Relaxed structures from a DFT study of C2H6 adsorbed on Cu(111)

They can include metastable forms and reference structures, such as a clean host or a free molecule. Learned potentials proposed many of the starting structures, and made any amorphous part.

A slab (C2Cu64H6), relaxed in rev-vdW-DF2 with the first 32 atoms held:
72
Lattice="10.2041 0 0 -5.102 8.837 0 0 0 25" pbc="T T F"
Cu 1.276 0.736 6
Cu 3.826 0.736 6
Cu 6.378 0.736 6
Cu 8.929 0.736 6
Cu 0 2.946 6
Cu 2.551 2.946 6
Cu 5.102 2.946 6
Cu 7.653 2.946 6
Cu -1.276 5.155 6
Cu 1.275 5.155 6
Cu 3.826 5.155 6
Cu 6.378 5.155 6
Cu -2.551 7.364 6
Cu 0 7.364 6
Cu 2.551 7.364 6
Cu 5.102 7.364 6
Cu 0 0 8.083
Cu 2.551 0 8.083
Cu 5.102 0 8.083
Cu 7.653 0 8.083
Cu -1.276 2.209 8.083
Cu 1.275 2.209 8.083
Cu 3.826 2.209 8.083
Cu 6.378 2.209 8.083
Cu -2.551 4.418 8.083
Cu 0 4.418 8.083
Cu 2.551 4.418 8.083
Cu 5.102 4.418 8.083
Cu -3.827 6.628 8.083
Cu -1.276 6.628 8.083
Cu 1.276 6.628 8.083
Cu 3.826 6.628 8.083
Cu -0.034 1.493 10.148
Cu 2.519 1.493 10.148
Cu 5.07 1.493 10.149
Cu 7.619 1.493 10.149
Cu -1.309 3.701 10.149
Cu 1.242 3.702 10.15
Cu 3.793 3.702 10.15
Cu 6.344 3.7 10.148
Cu -2.584 5.911 10.15
Cu -0.033 5.911 10.149
Cu 2.518 5.911 10.149
Cu 5.069 5.911 10.149
Cu -1.308 8.12 10.149
Cu 1.243 8.121 10.148
Cu 3.793 8.12 10.149
Cu -3.86 8.12 10.151
Cu 1.235 0.765 12.202
Cu 3.788 0.762 12.207
Cu 6.338 0.76 12.21
Cu 8.888 0.762 12.207
Cu -0.041 2.97 12.211
Cu 2.511 2.97 12.211
Cu 5.062 2.97 12.211
Cu 7.613 2.97 12.211
Cu -1.314 5.177 12.209
Cu 1.235 5.179 12.211
Cu 3.786 5.178 12.21
Cu 6.338 5.177 12.205
Cu -2.587 7.388 12.208
Cu -0.037 7.388 12.208
Cu 2.51 7.388 12.209
Cu 5.059 7.387 12.208
H -2.53 7.704 14.726
H 5.169 7.255 14.854
H 0.443 0.046 15.454
C -4.506 7.81 15.649
C -3.025 7.451 15.683
H -2.87 6.375 15.852
H -2.492 8 16.473
H 5.2 7.567 16.6

A slab (C2Cu64H6), relaxed in rev-vdW-DF2 with the first 32 atoms held:
72
Lattice="10.2041 0 0 -5.102 8.837 0 0 0 25" pbc="T T F"
Cu 1.276 0.736 6
Cu 3.826 0.736 6
Cu 6.378 0.736 6
Cu 8.929 0.736 6
Cu 0 2.946 6
Cu 2.551 2.946 6
Cu 5.102 2.946 6
Cu 7.653 2.946 6
Cu -1.276 5.155 6
Cu 1.275 5.155 6
Cu 3.826 5.155 6
Cu 6.378 5.155 6
Cu -2.551 7.364 6
Cu 0 7.364 6
Cu 2.551 7.364 6
Cu 5.102 7.364 6
Cu 0 0 8.083
Cu 2.551 0 8.083
Cu 5.102 0 8.083
Cu 7.653 0 8.083
Cu -1.276 2.209 8.083
Cu 1.275 2.209 8.083
Cu 3.826 2.209 8.083
Cu 6.378 2.209 8.083
Cu -2.551 4.418 8.083
Cu 0 4.418 8.083
Cu 2.551 4.418 8.083
Cu 5.102 4.418 8.083
Cu -3.827 6.628 8.083
Cu -1.276 6.628 8.083
Cu 1.276 6.628 8.083
Cu 3.826 6.628 8.083
Cu -0.033 1.493 10.149
Cu 2.518 1.492 10.15
Cu 7.621 1.492 10.148
Cu -1.308 3.702 10.148
Cu 1.241 3.702 10.148
Cu 3.794 3.702 10.149
Cu 6.345 3.702 10.149
Cu -2.583 5.911 10.149
Cu -0.033 5.91 10.149
Cu 2.517 5.911 10.149
Cu 5.069 5.911 10.15
Cu -3.86 8.12 10.15
Cu -1.309 8.119 10.149
Cu 1.243 8.119 10.148
Cu 3.793 8.12 10.15
Cu 5.069 1.493 10.151
Cu 1.234 0.76 12.209
Cu 3.786 0.758 12.208
Cu 6.341 0.758 12.204
Cu 8.889 0.76 12.211
Cu -0.04 2.969 12.21
Cu 2.508 2.971 12.204
Cu 5.064 2.973 12.207
Cu 7.616 2.969 12.207
Cu -1.315 5.178 12.21
Cu 1.235 5.179 12.211
Cu 3.785 5.181 12.209
Cu 6.339 5.181 12.208
Cu -2.591 7.387 12.209
Cu -0.039 7.387 12.209
Cu 2.511 7.388 12.211
Cu 5.061 7.388 12.211
H 5.038 3.105 14.731
H 3.997 0.779 14.833
H 2.913 1.986 15.553
C 3.892 1.498 15.666
H 6.012 2.024 15.747
C 5.03 2.513 15.666
H 4.937 3.228 16.496
H 3.871 0.913 16.597

A slab (C2Cu64H6), relaxed in rev-vdW-DF2 with the first 32 atoms held:
72
Lattice="10.2041 0 0 -5.102 8.837 0 0 0 25" pbc="T T F"
Cu 1.276 0.736 6
Cu 3.826 0.736 6
Cu 6.378 0.736 6
Cu 8.929 0.736 6
Cu 0 2.946 6
Cu 2.551 2.946 6
Cu 5.102 2.946 6
Cu 7.653 2.946 6
Cu -1.276 5.155 6
Cu 1.275 5.155 6
Cu 3.826 5.155 6
Cu 6.378 5.155 6
Cu -2.551 7.364 6
Cu 0 7.364 6
Cu 2.551 7.364 6
Cu 5.102 7.364 6
Cu 0 0 8.083
Cu 2.551 0 8.083
Cu 5.102 0 8.083
Cu 7.653 0 8.083
Cu -1.276 2.209 8.083
Cu 1.275 2.209 8.083
Cu 3.826 2.209 8.083
Cu 6.378 2.209 8.083
Cu -2.551 4.418 8.083
Cu 0 4.418 8.083
Cu 2.551 4.418 8.083
Cu 5.102 4.418 8.083
Cu -3.827 6.628 8.083
Cu -1.276 6.628 8.083
Cu 1.276 6.628 8.083
Cu 3.826 6.628 8.083
Cu 2.518 1.492 10.148
Cu 5.068 1.492 10.149
Cu 7.619 1.491 10.149
Cu -1.309 3.701 10.149
Cu 1.242 3.701 10.15
Cu 3.793 3.701 10.149
Cu 6.343 3.702 10.147
Cu -2.585 5.91 10.149
Cu -0.034 5.91 10.15
Cu 2.518 5.91 10.149
Cu 5.069 5.91 10.149
Cu -3.86 8.118 10.148
Cu -1.309 8.12 10.15
Cu 1.242 8.119 10.15
Cu 3.793 8.118 10.149
Cu -0.034 1.492 10.151
Cu 1.238 0.757 12.205
Cu 3.786 0.759 12.211
Cu 6.334 0.759 12.208
Cu 8.887 0.755 12.207
Cu -0.04 2.971 12.209
Cu 2.512 2.968 12.208
Cu 5.061 2.969 12.21
Cu 7.609 2.97 12.203
Cu -1.317 5.179 12.209
Cu 1.236 5.179 12.209
Cu 3.786 5.177 12.21
Cu 6.337 5.178 12.21
Cu -2.592 7.387 12.211
Cu -0.041 7.387 12.211
Cu 2.509 7.385 12.208
Cu 5.063 7.385 12.208
H 9.049 0.609 14.823
H -0.245 2.988 14.756
H 7.849 1.756 15.455
C 8.847 1.328 15.637
C -0.284 2.41 15.698
H 0.717 1.981 15.857
H -0.477 3.128 16.508
H 8.8 0.751 16.573

A slab (C2Cu64H6), relaxed in rev-vdW-DF2 with the first 32 atoms held:
72
Lattice="10.2041 0 0 -5.102 8.837 0 0 0 25" pbc="T T F"
Cu 1.276 0.736 6
Cu 3.826 0.736 6
Cu 6.378 0.736 6
Cu 8.929 0.736 6
Cu 0 2.946 6
Cu 2.551 2.946 6
Cu 5.102 2.946 6
Cu 7.653 2.946 6
Cu -1.276 5.155 6
Cu 1.275 5.155 6
Cu 3.826 5.155 6
Cu 6.378 5.155 6
Cu -2.551 7.364 6
Cu 0 7.364 6
Cu 2.551 7.364 6
Cu 5.102 7.364 6
Cu 0 0 8.083
Cu 2.551 0 8.083
Cu 5.102 0 8.083
Cu 7.653 0 8.083
Cu -1.276 2.209 8.083
Cu 1.275 2.209 8.083
Cu 3.826 2.209 8.083
Cu 6.378 2.209 8.083
Cu -2.551 4.418 8.083
Cu 0 4.418 8.083
Cu 2.551 4.418 8.083
Cu 5.102 4.418 8.083
Cu -3.827 6.628 8.083
Cu -1.276 6.628 8.083
Cu 1.276 6.628 8.083
Cu 3.826 6.628 8.083
Cu -0.034 1.493 10.148
Cu 2.518 1.493 10.148
Cu 5.068 1.493 10.149
Cu 7.618 1.493 10.148
Cu -1.309 3.701 10.149
Cu 3.793 3.701 10.149
Cu 6.344 3.7 10.148
Cu -2.584 5.911 10.149
Cu -0.033 5.911 10.149
Cu 2.517 5.911 10.149
Cu 5.068 5.911 10.15
Cu -1.309 8.12 10.149
Cu 1.241 8.121 10.148
Cu 3.792 8.121 10.149
Cu 1.242 3.702 10.15
Cu -3.861 8.12 10.151
Cu 1.235 0.764 12.204
Cu 3.786 0.761 12.209
Cu 6.336 0.76 12.21
Cu 8.886 0.763 12.206
Cu -0.041 2.97 12.211
Cu 2.51 2.97 12.211
Cu 5.061 2.969 12.211
Cu 7.612 2.97 12.21
Cu -1.315 5.177 12.208
Cu 1.234 5.178 12.211
Cu 3.784 5.178 12.209
Cu 6.336 5.176 12.204
Cu -2.589 7.388 12.208
Cu -0.04 7.388 12.209
Cu 2.507 7.388 12.208
Cu 5.056 7.388 12.207
H 4.926 7.501 14.721
H -2.733 7.333 14.83
H 6.709 5.939 15.622
C 5.488 7.751 15.641
H 0.508 0.008 15.658
C -3.373 7.032 15.679
H 4.851 7.468 16.492
H -2.817 7.261 16.601

A slab (C2Cu64H6), relaxed in rev-vdW-DF2 with the first 32 atoms held:
72
Lattice="10.2041 0 0 -5.102 8.837 0 0 0 25" pbc="T T F"
Cu 1.276 0.736 6
Cu 3.826 0.736 6
Cu 6.378 0.736 6
Cu 8.929 0.736 6
Cu 0 2.946 6
Cu 2.551 2.946 6
Cu 5.102 2.946 6
Cu 7.653 2.946 6
Cu -1.276 5.155 6
Cu 1.275 5.155 6
Cu 3.826 5.155 6
Cu 6.378 5.155 6
Cu -2.551 7.364 6
Cu 0 7.364 6
Cu 2.551 7.364 6
Cu 5.102 7.364 6
Cu 0 0 8.083
Cu 2.551 0 8.083
Cu 5.102 0 8.083
Cu 7.653 0 8.083
Cu -1.276 2.209 8.083
Cu 1.275 2.209 8.083
Cu 3.826 2.209 8.083
Cu 6.378 2.209 8.083
Cu -2.551 4.418 8.083
Cu 0 4.418 8.083
Cu 2.551 4.418 8.083
Cu 5.102 4.418 8.083
Cu -3.827 6.628 8.083
Cu -1.276 6.628 8.083
Cu 1.276 6.628 8.083
Cu 3.826 6.628 8.083
Cu -0.033 1.493 10.148
Cu 2.518 1.492 10.149
Cu 5.068 1.492 10.149
Cu 7.619 1.492 10.148
Cu 1.242 3.701 10.15
Cu 3.793 3.7 10.148
Cu 6.344 3.7 10.149
Cu -2.584 5.91 10.149
Cu -0.034 5.91 10.149
Cu 2.517 5.91 10.149
Cu 5.069 5.91 10.15
Cu -3.86 8.12 10.149
Cu -1.309 8.12 10.148
Cu 1.242 8.12 10.149
Cu -1.309 3.701 10.15
Cu 3.793 8.119 10.151
Cu 1.236 0.761 12.208
Cu 3.786 0.76 12.21
Cu 6.336 0.761 12.207
Cu 8.888 0.763 12.204
Cu -0.041 2.969 12.211
Cu 2.511 2.969 12.211
Cu 5.062 2.969 12.21
Cu 7.612 2.969 12.211
Cu -1.316 5.178 12.211
Cu 1.234 5.177 12.21
Cu 3.786 5.175 12.205
Cu 6.339 5.176 12.208
Cu -2.589 7.387 12.208
Cu -0.042 7.387 12.209
Cu 2.507 7.386 12.207
Cu 5.065 7.387 12.209
H 5.105 7.421 14.725
H 2.568 7.251 14.9
H 8.224 0.032 15.377
C 3.163 7.803 15.649
C 4.598 7.293 15.701
H 4.641 6.221 15.947
H 5.197 7.837 16.446
H 2.655 7.685 16.618
